Relaxed surfaces of TiNb2C2 (R-3m)

Miller indices refer to the conventional cell with roughly a = 3.1 Å, c = 22.1 Å. A slab's termination, or an adsorbate's site, needn't be the most stable one. Unless it was free, the lattice is the bulk crystal's, which may come from another functional.

A (0001) slab (2 C, 2 Nb and 1 Ti atoms), relaxed in RPBE:
5
Lattice="3.1459 0 0 -1.5729 2.7244 0 0 0 19.7205" pbc="T T F"
Nb 0 0 7.469
C 1.573 0.908 8.564
Ti 0 1.816 9.86
C 0 0 11.156
Nb 1.573 0.908 12.252

A (0001) slab with CO added as an adsorbate (7 C, 6 Nb, 1 O and 3 Ti atoms), relaxed in RPBE with the first 9 atoms held:
17
Lattice="0 5.4488 0 -4.7188 2.7244 0 0 0 19.7205" pbc="T T F"
Nb 0 0 6.219
Nb -1.573 2.724 6.219
Nb -3.146 5.449 6.219
C -1.573 0.908 7.314
C -3.146 3.633 7.314
C 0 3.633 7.314
Ti -3.146 1.816 8.61
Ti 0 1.816 8.61
Ti -1.573 4.541 8.61
C -1.559 2.749 9.886
C -3.118 5.449 9.886
C -0.012 5.442 9.927
Nb -3.026 3.702 11.105
Nb -0.024 3.669 11.051
Nb -1.553 6.318 11.052
C -1.716 4.457 12.461
O -0.671 5.059 12.929

A (0001) slab with CO added as an adsorbate (7 C, 6 Nb, 1 O and 3 Ti atoms), relaxed in RPBE with the first 9 atoms held:
17
Lattice="0 5.4488 0 -4.7188 2.7244 0 0 0 19.7205" pbc="T T F"
Nb 0 0 6.219
Nb -1.573 2.724 6.219
Nb -3.146 5.449 6.219
C -1.573 0.908 7.314
C -3.146 3.633 7.314
C 0 3.633 7.314
Ti -3.146 1.816 8.61
Ti 0 1.816 8.61
Ti -1.573 4.541 8.61
C -0.004 5.447 9.806
C -1.565 2.709 9.926
C -3.155 5.464 9.926
Nb -1.524 0.887 11.012
Nb -4.712 6.41 11.012
Nb -3.196 3.603 11.051
C -4.445 2.883 12.519
O -0.766 5.007 12.945
